Relaxed surfaces of Zr10C9 (C2/c)

Miller indices refer to the conventional cell with roughly a = 16.3 Å, b = 6.7 Å, c = 11.1 Å, beta = 119.5°. A slab's termination, or an adsorbate's site, needn't be the most stable one. Unless it was free, the lattice is the bulk crystal's, which may come from another functional.

A (201) slab with CZr6 beyond the crystal's formula (C82Zr96), relaxed in r2SCAN:
178
Lattice="6.6823 0 0 0 33.3178 0 0 0 24.6002" pbc="T T F"
C 0.831 0.804 7.507
Zr 5.986 2.349 7.619
Zr 2.354 2.42 7.638
Zr 5.87 9.471 7.645
C 0.827 10.901 7.59
Zr 5.864 22.518 7.558
C 0.817 24.1 7.646
C 4.174 27.449 7.581
C 0.836 30.802 7.562
C 4.183 30.799 7.563
Zr 2.439 32.312 7.634
Zr 5.914 32.313 7.647
Zr 2.479 9.437 7.663
C 4.178 10.866 7.656
C 0.836 14.249 7.662
C 4.172 14.274 7.7
C 4.164 17.535 7.67
C 0.818 20.817 7.671
C 4.187 20.801 7.717
C 4.2 24.116 7.669
Zr 2.523 25.788 7.673
Zr 5.841 25.769 7.72
C 0.848 27.445 7.675
Zr 2.527 29.064 7.662
Zr 5.832 29.066 7.663
Zr 2.49 12.644 7.763
Zr 5.86 12.647 7.766
Zr 2.569 15.833 7.8
Zr 5.771 15.834 7.791
Zr 2.584 19.258 7.752
Zr 5.787 19.277 7.803
Zr 2.497 22.501 7.782
C 2.511 2.531 9.75
C 5.839 2.521 9.788
C 5.84 9.135 9.832
C 2.512 9.155 9.803
C 2.513 32.46 9.846
Zr 0.847 0.767 9.91
Zr 4.17 0.798 9.932
Zr 0.759 4.139 9.902
Zr 4.246 4.136 9.937
C 5.846 5.831 9.858
Zr 0.763 7.528 9.914
Zr 4.169 10.897 9.94
C 5.856 25.779 9.949
Zr 0.839 27.48 9.88
C 2.504 29.11 9.907
C 5.857 29.111 9.906
Zr 4.171 30.794 9.906
C 5.851 32.456 9.882
Zr 4.239 7.549 9.962
Zr 0.841 10.908 10.023
C 2.506 12.534 9.99
C 5.845 12.534 9.984
Zr 0.827 14.217 10.046
C 2.506 15.884 10.044
C 5.846 15.886 10.023
C 2.503 19.217 10.008
C 5.85 19.225 10.007
Zr 0.887 20.783 10.05
C 2.507 22.499 9.98
Zr 0.889 24.219 10.013
Zr 4.13 24.192 9.987
C 2.506 25.779 9.951
Zr 4.181 27.479 9.987
Zr 0.843 30.753 9.951
Zr 4.179 14.184 10.08
Zr 0.825 17.521 10.127
Zr 4.181 17.519 10.056
Zr 4.128 20.798 10.09
Zr 5.856 32.494 12.146
C 0.832 0.81 12.222
C 4.173 0.803 12.182
Zr 2.503 2.498 12.183
Zr 5.856 2.468 12.21
C 0.838 4.159 12.198
C 4.171 4.157 12.158
Zr 5.85 5.807 12.22
C 0.84 7.507 12.187
C 4.175 7.531 12.174
Zr 2.442 9.088 12.244
Zr 2.499 32.491 12.239
Zr 2.508 5.805 12.289
Zr 5.908 9.117 12.269
C 0.842 10.835 12.3
Zr 5.908 12.553 12.331
Zr 2.508 15.865 12.311
C 0.836 24.207 12.334
C 4.185 24.207 12.335
Zr 2.569 25.777 12.335
Zr 5.787 25.76 12.318
C 4.184 27.494 12.3
Zr 2.569 29.212 12.265
Zr 5.787 29.229 12.282
C 0.836 30.781 12.266
C 4.185 30.781 12.265
Zr 2.442 12.583 12.357
C 4.175 14.139 12.426
C 0.84 14.164 12.413
Zr 5.85 15.864 12.38
C 0.838 17.511 12.402
C 4.171 17.513 12.442
Zr 2.503 19.172 12.418
Zr 5.856 19.203 12.39
C 0.832 20.861 12.379
C 4.173 20.867 12.418
Zr 2.499 22.497 12.361
Zr 5.856 22.495 12.454
Zr 4.128 0.872 14.51
Zr 0.825 4.15 14.474
Zr 4.181 4.151 14.544
Zr 4.179 7.487 14.52
Zr 0.887 0.888 14.55
C 5.85 2.446 14.593
C 2.503 2.454 14.592
C 2.506 5.787 14.556
C 5.846 5.785 14.577
Zr 0.827 7.454 14.554
C 2.506 9.137 14.611
C 5.845 9.137 14.616
Zr 0.841 10.763 14.577
Zr 4.239 14.122 14.638
Zr 0.843 24.235 14.649
Zr 4.181 27.509 14.613
C 2.506 29.21 14.649
Zr 0.889 30.77 14.587
Zr 4.13 30.797 14.614
C 2.507 32.489 14.621
Zr 4.169 10.773 14.661
Zr 0.763 14.142 14.686
C 5.846 15.84 14.743
Zr 0.759 17.532 14.698
Zr 4.246 17.534 14.663
Zr 0.847 20.903 14.69
Zr 4.17 20.872 14.668
C 5.851 22.533 14.719
Zr 4.171 24.195 14.694
C 2.504 25.879 14.693
C 5.857 25.877 14.694
Zr 0.839 27.508 14.72
C 5.856 29.209 14.652
C 2.512 12.516 14.798
C 5.84 12.536 14.769
C 5.839 19.149 14.812
C 2.513 22.528 14.755
C 2.511 19.139 14.85
Zr 2.584 2.412 16.848
Zr 5.787 2.393 16.797
Zr 2.569 5.837 16.8
Zr 5.771 5.836 16.809
Zr 2.49 9.026 16.837
Zr 5.86 9.024 16.834
Zr 2.497 32.487 16.818
C 0.818 0.854 16.929
C 4.187 0.869 16.884
C 4.164 4.135 16.93
C 0.836 7.421 16.938
C 4.172 7.397 16.9
C 4.178 10.804 16.944
Zr 2.479 12.234 16.937
Zr 2.527 25.924 16.938
Zr 5.832 25.922 16.938
C 0.848 27.544 16.925
Zr 2.523 29.2 16.927
Zr 5.841 29.219 16.88
C 4.2 30.873 16.931
C 0.827 10.77 17.01
Zr 5.87 12.2 16.955
Zr 2.354 19.251 16.962
Zr 5.986 19.321 16.981
Zr 2.439 22.676 16.966
Zr 5.914 22.675 16.953
C 0.836 24.186 17.038
C 4.183 24.19 17.038
C 4.174 27.539 17.019
C 0.817 30.889 16.954
Zr 5.864 32.47 17.043
C 0.831 20.866 17.093

A (201) slab with C3Zr8 beyond the crystal's formula (C84Zr98), relaxed in r2SCAN:
182
Lattice="6.6823 0 0 0 33.3178 0 0 0 24.6002" pbc="T T F"
C 0.833 0.86 7.534
Zr 5.861 22.529 7.536
Zr 2.301 2.529 7.606
C 0.633 3.974 7.601
Zr 6.032 5.684 7.621
C 0.854 10.873 7.592
C 0.845 14.227 7.644
C 4.164 17.526 7.636
C 0.815 20.822 7.641
C 0.813 24.111 7.63
C 4.17 27.463 7.577
C 0.833 30.827 7.569
C 4.178 30.811 7.572
Zr 2.444 32.349 7.646
Zr 5.892 2.364 7.652
Zr 2.498 9.4 7.652
Zr 5.882 9.422 7.659
C 4.183 10.849 7.653
Zr 2.5 12.615 7.75
Zr 5.87 12.62 7.749
C 4.182 14.255 7.686
Zr 2.583 19.258 7.722
C 4.184 20.805 7.689
C 4.196 24.127 7.655
Zr 2.519 25.807 7.664
Zr 5.837 25.785 7.71
C 0.845 27.459 7.674
Zr 2.524 29.087 7.664
Zr 5.829 29.086 7.666
Zr 5.912 32.327 7.654
Zr 2.578 15.817 7.776
Zr 5.776 15.82 7.772
Zr 5.784 19.28 7.766
Zr 2.493 22.512 7.759
C 5.866 5.825 9.736
C 2.507 2.549 9.783
C 2.525 9.134 9.816
Zr 0.839 0.766 9.924
C 5.813 2.486 9.865
Zr 0.772 4.075 9.917
Zr 0.805 7.58 9.927
C 5.856 9.167 9.875
Zr 4.185 10.895 9.93
C 2.502 25.786 9.942
C 5.852 25.786 9.94
Zr 0.835 27.49 9.877
C 2.499 29.12 9.911
C 5.853 29.12 9.909
Zr 4.168 30.801 9.914
C 2.504 32.468 9.858
C 5.843 32.464 9.893
Zr 4.153 0.788 9.966
Zr 4.22 4.09 9.961
Zr 4.252 7.587 9.958
Zr 0.85 10.902 10.015
C 2.519 12.53 9.979
C 5.854 12.529 9.971
Zr 0.833 14.216 10.027
C 2.511 15.88 10.019
C 5.851 15.881 9.993
Zr 4.184 17.512 10.029
C 2.502 19.217 9.974
C 5.847 19.224 9.97
Zr 0.883 20.786 10.016
C 2.502 22.504 9.956
Zr 0.884 24.227 9.998
Zr 4.126 24.2 9.972
Zr 4.178 27.489 9.984
Zr 0.84 30.763 9.959
Zr 4.19 14.182 10.064
Zr 0.825 17.513 10.093
Zr 4.124 20.804 10.053
C 0.83 0.807 12.248
C 4.169 0.803 12.217
Zr 2.496 2.491 12.229
C 4.173 4.154 12.196
Zr 5.856 5.804 12.223
C 0.849 7.508 12.213
C 4.189 7.528 12.181
Zr 5.851 32.49 12.168
Zr 5.848 2.463 12.252
C 0.836 4.16 12.257
Zr 2.51 5.8 12.299
Zr 2.455 9.094 12.265
Zr 5.923 9.111 12.277
C 0.86 10.835 12.3
Zr 2.455 12.577 12.335
Zr 5.923 12.56 12.323
Zr 2.51 15.871 12.301
C 0.836 17.511 12.343
Zr 5.848 19.208 12.348
Zr 2.492 22.498 12.337
C 0.832 24.207 12.322
C 4.18 24.209 12.323
Zr 2.565 25.777 12.329
Zr 5.784 25.76 12.312
C 4.182 27.494 12.3
Zr 2.565 29.211 12.271
Zr 5.784 29.228 12.288
C 0.832 30.782 12.279
C 4.18 30.779 12.277
Zr 2.492 32.49 12.264
C 4.189 14.143 12.419
C 0.849 14.162 12.388
Zr 5.856 15.867 12.377
C 4.173 17.517 12.404
Zr 2.496 19.18 12.372
C 0.83 20.864 12.352
C 4.169 20.867 12.383
Zr 5.851 22.498 12.432
Zr 4.124 0.866 14.547
Zr 0.825 4.157 14.507
Zr 4.19 7.489 14.536
Zr 0.883 0.885 14.584
C 5.847 2.447 14.63
C 2.502 2.454 14.627
Zr 4.184 4.158 14.571
C 2.511 5.791 14.581
C 5.851 5.789 14.607
Zr 0.833 7.454 14.573
C 2.519 9.14 14.621
C 5.854 9.142 14.629
Zr 0.85 10.769 14.585
Zr 4.252 14.083 14.642
Zr 4.22 17.581 14.639
Zr 4.153 20.882 14.634
Zr 0.84 24.225 14.641
Zr 4.178 27.499 14.616
Zr 0.884 30.762 14.602
Zr 4.126 30.788 14.629
C 2.502 32.484 14.644
Zr 4.185 10.775 14.67
C 5.856 12.504 14.725
Zr 0.805 14.091 14.673
Zr 0.772 17.596 14.683
C 5.813 19.185 14.735
Zr 0.839 20.905 14.677
C 2.504 22.521 14.743
C 5.843 22.525 14.707
Zr 4.168 24.188 14.686
C 2.499 25.869 14.689
C 5.853 25.869 14.691
Zr 0.835 27.498 14.723
C 2.502 29.202 14.658
C 5.852 29.203 14.66
C 2.525 12.536 14.784
C 2.507 19.122 14.818
C 5.866 15.846 14.865
Zr 5.784 2.391 16.834
Zr 2.578 5.854 16.825
Zr 5.776 5.851 16.828
Zr 2.493 32.476 16.841
C 4.184 0.866 16.911
Zr 2.583 2.413 16.878
C 4.182 7.415 16.914
Zr 2.5 9.055 16.85
Zr 5.87 9.05 16.851
C 4.183 10.822 16.948
Zr 5.882 12.249 16.941
Zr 2.498 12.27 16.948
Zr 5.892 19.307 16.948
Zr 5.912 22.662 16.947
Zr 2.524 25.901 16.936
Zr 5.829 25.903 16.934
C 0.845 27.529 16.926
Zr 2.519 29.182 16.936
Zr 5.837 29.203 16.89
C 4.196 30.861 16.945
C 0.815 0.848 16.959
C 4.164 4.145 16.964
C 0.845 7.443 16.956
C 0.854 10.798 17.008
Zr 6.032 15.987 16.979
C 0.633 17.697 16.999
Zr 2.301 19.141 16.994
Zr 2.444 22.64 16.954
C 0.833 24.161 17.031
C 4.178 24.178 17.028
C 4.17 27.526 17.023
C 0.813 30.878 16.97
C 0.833 20.81 17.066
Zr 5.861 32.459 17.064

A (201) slab with C5Zr10 beyond the crystal's formula (C86Zr100), relaxed in r2SCAN:
186
Lattice="6.6823 0 0 0 33.3178 0 0 0 24.6002" pbc="T T F"
Zr 2.524 5.876 7.517
Zr 5.96 22.436 7.513
Zr 5.8 29.15 7.534
C 0.829 0.833 7.576
C 0.845 4.139 7.644
C 4.16 4.157 7.602
C 0.861 7.479 7.637
C 4.157 7.46 7.613
C 0.834 10.826 7.583
C 0.848 14.176 7.595
C 4.178 14.206 7.599
C 4.174 17.519 7.562
C 4.201 20.804 7.61
C 0.827 20.889 7.577
C 0.802 24.137 7.561
Zr 2.417 25.919 7.64
C 4.178 27.5 7.572
C 4.193 30.818 7.609
C 0.813 30.855 7.632
Zr 2.445 2.607 7.714
Zr 5.93 2.588 7.661
Zr 5.837 5.859 7.73
Zr 2.499 9.145 7.703
Zr 5.865 9.168 7.658
C 4.193 10.824 7.676
Zr 2.491 12.464 7.678
Zr 5.871 12.462 7.675
Zr 2.58 15.737 7.679
Zr 5.776 15.737 7.673
Zr 2.607 19.216 7.655
Zr 5.789 19.23 7.7
Zr 2.447 22.46 7.713
Zr 5.871 25.891 7.717
C 0.807 27.47 7.659
Zr 2.509 29.164 7.727
Zr 2.406 32.42 7.66
Zr 5.9 32.401 7.722
C 2.509 2.535 9.917
C 5.845 2.532 9.912
C 5.848 5.839 9.927
C 2.516 9.134 9.932
C 5.848 9.133 9.934
Zr 4.182 10.845 9.878
C 2.518 12.479 9.921
C 5.845 12.479 9.924
Zr 0.832 14.172 9.926
C 2.51 15.837 9.924
C 5.857 15.839 9.888
Zr 4.191 17.487 9.937
C 2.514 19.19 9.897
C 5.857 19.199 9.893
C 2.506 22.496 9.895
Zr 0.876 24.213 9.935
C 2.49 25.833 9.909
C 5.833 25.828 9.923
Zr 0.874 27.46 9.919
C 2.487 29.154 9.926
C 2.501 32.478 9.909
C 5.839 32.471 9.942
Zr 0.839 0.843 9.952
Zr 4.162 0.846 10.029
Zr 0.787 4.13 10.005
Zr 4.232 4.112 9.97
Zr 0.79 7.542 9.952
Zr 4.232 7.57 9.98
Zr 0.843 10.843 9.987
Zr 4.189 14.131 9.977
Zr 0.832 17.485 9.998
Zr 0.899 20.755 9.975
Zr 4.134 20.801 9.975
Zr 4.097 24.208 9.983
Zr 4.106 27.451 9.976
Zr 0.89 30.851 10.002
Zr 4.103 30.892 9.954
Zr 2.52 15.852 12.196
Zr 5.782 25.773 12.194
Zr 5.854 32.492 12.218
C 0.829 0.831 12.311
C 4.18 0.834 12.28
Zr 2.514 2.521 12.299
Zr 5.852 2.486 12.32
C 0.843 4.19 12.339
C 4.173 4.189 12.308
Zr 5.84 5.818 12.307
C 0.846 7.539 12.306
C 4.179 7.533 12.304
Zr 2.448 9.092 12.302
Zr 5.914 9.11 12.32
C 0.845 10.835 12.3
Zr 2.448 12.579 12.298
Zr 5.914 12.561 12.281
C 0.846 14.132 12.294
C 4.179 14.138 12.296
Zr 5.84 15.853 12.293
C 0.843 17.481 12.261
C 4.173 17.482 12.292
Zr 2.514 19.149 12.301
Zr 5.852 19.185 12.28
C 0.829 20.84 12.29
C 4.18 20.837 12.32
Zr 2.492 22.481 12.275
C 0.806 24.195 12.285
C 4.179 24.186 12.276
Zr 2.55 25.771 12.317
C 4.198 27.494 12.3
Zr 2.55 29.217 12.284
C 0.806 30.794 12.315
C 4.179 30.803 12.324
Zr 2.492 32.508 12.325
Zr 2.52 5.818 12.404
Zr 5.854 22.496 12.382
Zr 5.782 29.216 12.406
Zr 0.899 0.916 14.625
Zr 4.134 0.87 14.625
Zr 0.832 4.185 14.602
Zr 4.189 7.539 14.623
Zr 0.843 10.827 14.614
Zr 0.79 14.129 14.648
Zr 4.232 14.101 14.621
Zr 0.787 17.54 14.595
Zr 4.232 17.559 14.63
Zr 0.839 20.828 14.648
Zr 4.162 20.824 14.571
Zr 0.89 24.137 14.598
Zr 4.103 24.096 14.646
Zr 4.106 27.537 14.624
Zr 4.097 30.78 14.618
C 2.514 2.48 14.703
C 5.857 2.471 14.708
Zr 4.191 4.184 14.663
C 2.51 5.833 14.676
C 5.857 5.832 14.712
Zr 0.832 7.498 14.674
C 2.518 9.191 14.679
C 5.845 9.191 14.677
Zr 4.182 10.825 14.723
C 2.516 12.537 14.668
C 5.848 12.538 14.666
C 5.848 15.832 14.673
C 2.509 19.135 14.683
C 5.845 19.139 14.688
C 2.501 22.511 14.691
C 5.839 22.518 14.658
C 2.487 25.835 14.674
Zr 0.874 27.528 14.682
C 2.49 29.156 14.692
C 5.833 29.161 14.677
Zr 0.876 30.776 14.665
C 2.506 32.492 14.705
Zr 5.789 2.441 16.9
Zr 2.607 2.454 16.946
Zr 2.58 5.933 16.922
Zr 5.776 5.933 16.927
Zr 2.491 9.206 16.922
Zr 5.871 9.209 16.925
C 4.193 10.847 16.924
Zr 2.499 12.525 16.897
Zr 5.865 12.502 16.942
Zr 5.837 15.812 16.87
Zr 2.445 19.064 16.886
Zr 5.93 19.083 16.94
Zr 2.406 22.568 16.941
Zr 5.9 22.587 16.878
Zr 2.509 25.824 16.873
C 0.807 27.518 16.941
Zr 5.871 29.098 16.883
Zr 2.447 32.529 16.887
C 0.827 0.782 17.024
C 4.201 0.867 16.99
C 4.174 4.152 17.038
C 0.848 7.495 17.005
C 4.178 7.465 17.001
C 0.834 10.845 17.017
C 0.861 14.191 16.963
C 4.157 14.21 16.987
C 0.845 17.532 16.956
C 4.16 17.514 16.998
C 0.829 20.837 17.024
C 0.813 24.134 16.968
C 4.193 24.171 16.991
C 4.178 27.488 17.028
Zr 2.417 29.069 16.96
C 0.802 30.851 17.04
Zr 2.524 15.795 17.083
Zr 5.8 25.838 17.066
Zr 5.96 32.552 17.088

A (201) slab with C3Zr10 beyond the crystal's formula (C39Zr50), relaxed in r2SCAN:
89
Lattice="6.6823 0 0 3.3412 16.6589 0 0 0 24.6002" pbc="T T F"
Zr 9.154 12.422 7.535
C 0.863 4.167 7.614
C 4.195 4.2 7.609
Zr 2.627 5.817 7.582
C 4.147 7.492 7.574
C 7.523 10.835 7.571
C 4.161 14.183 7.59
C 7.52 14.174 7.596
Zr 5.838 15.642 7.64
Zr 2.519 2.68 7.723
Zr 5.876 2.674 7.674
Zr 2.53 9.208 7.731
Zr 5.757 9.24 7.656
C 4.142 10.805 7.652
Zr 5.846 12.455 7.728
Zr 9.187 15.634 7.708
Zr 5.813 5.833 7.751
C 2.52 2.542 9.893
C 5.863 2.523 9.894
C 5.853 5.845 9.927
C 2.495 9.169 9.942
C 5.828 9.174 9.927
Zr 4.214 10.794 9.926
C 5.825 12.48 9.923
C 5.849 15.811 9.867
C 9.186 15.796 9.911
Zr 0.845 0.849 10.005
Zr 4.178 0.848 10.005
Zr 4.245 4.126 10.022
Zr 7.483 4.15 10
Zr 4.218 7.554 9.965
Zr 7.438 7.558 9.998
Zr 7.447 10.786 9.98
Zr 4.238 14.189 9.984
Zr 7.45 14.204 9.972
Zr 2.446 9.123 12.205
Zr 9.191 15.822 12.201
C 0.843 0.833 12.256
C 4.183 0.831 12.259
Zr 2.516 2.518 12.29
Zr 5.857 2.494 12.311
C 0.842 4.181 12.341
C 4.184 4.179 12.344
Zr 5.847 5.833 12.297
C 4.149 7.532 12.305
C 7.524 7.527 12.29
Zr 5.89 9.116 12.325
C 7.54 10.835 12.3
Zr 5.89 12.555 12.275
C 4.149 14.139 12.296
C 7.524 14.144 12.311
Zr 5.847 15.838 12.303
Zr 2.509 5.849 12.399
Zr 9.128 12.547 12.396
Zr 0.904 0.886 14.578
Zr 4.142 0.862 14.601
Zr 0.837 4.164 14.595
Zr 4.187 4.162 14.595
Zr 4.238 7.481 14.616
Zr 7.45 7.466 14.628
Zr 7.447 10.885 14.62
Zr 4.218 14.116 14.635
Zr 7.438 14.113 14.602
C 2.522 2.489 14.706
C 5.861 2.47 14.707
C 2.504 5.874 14.689
C 5.849 5.859 14.734
C 5.825 9.191 14.677
Zr 4.214 10.876 14.674
C 5.828 12.497 14.673
C 9.177 12.502 14.658
C 5.853 15.825 14.673
Zr 5.813 15.838 16.849
Zr 2.535 2.338 16.926
Zr 5.86 2.332 16.878
Zr 2.504 6.037 16.893
Zr 5.846 9.215 16.872
C 4.142 10.866 16.948
Zr 5.757 12.431 16.944
Zr 2.53 12.462 16.869
C 0.854 0.811 16.991
C 4.205 0.844 16.986
Zr 5.838 6.028 16.96
C 4.161 7.487 17.01
C 7.52 7.497 17.005
C 7.523 10.836 17.029
C 4.147 14.178 17.026
Zr 9.31 15.854 17.018
Zr 2.472 9.248 17.065
